Relaxed crystal structures

TiSn2O6 (P42/mnm), relaxed in r2SCAN:
{"group": "P4_2/mnm", "cell": {"a": 4.704, "c": 9.383}, "sites": [["Ti", "2a", 0, 0, 0], ["Sn", "4e", 0, 0, 0.3338], ["O", "4f", 0.2971, 0.2971, 0], ["O", "8j", 0.3089, 0.3089, 0.3395]]}

FeAs2O6 (P-31m), relaxed in r2SCAN:
{"group": "P-31m", "cell": {"a": 4.793, "c": 4.567}, "sites": [["Fe", "1a", 0, 0, 0], ["As", "2d", "1/3", "2/3", 0.5], ["O", "6k", 0.3635, 0, 0.2785]]}

MgB2O4 (Pbcn), relaxed in r2SCAN:
{"group": "Pbcn", "cell": {"a": 11.119, "b": 4.31, "c": 5.671}, "sites": [["Mg", "4c", 0, 0.3746, 0.25], ["B", "8d", 0.1915, 0.8236, 0.092], ["O", "8d", 0.0828, 0.7072, 0.0552], ["O", "8d", 0.2043, 0.1455, 0.115]]}
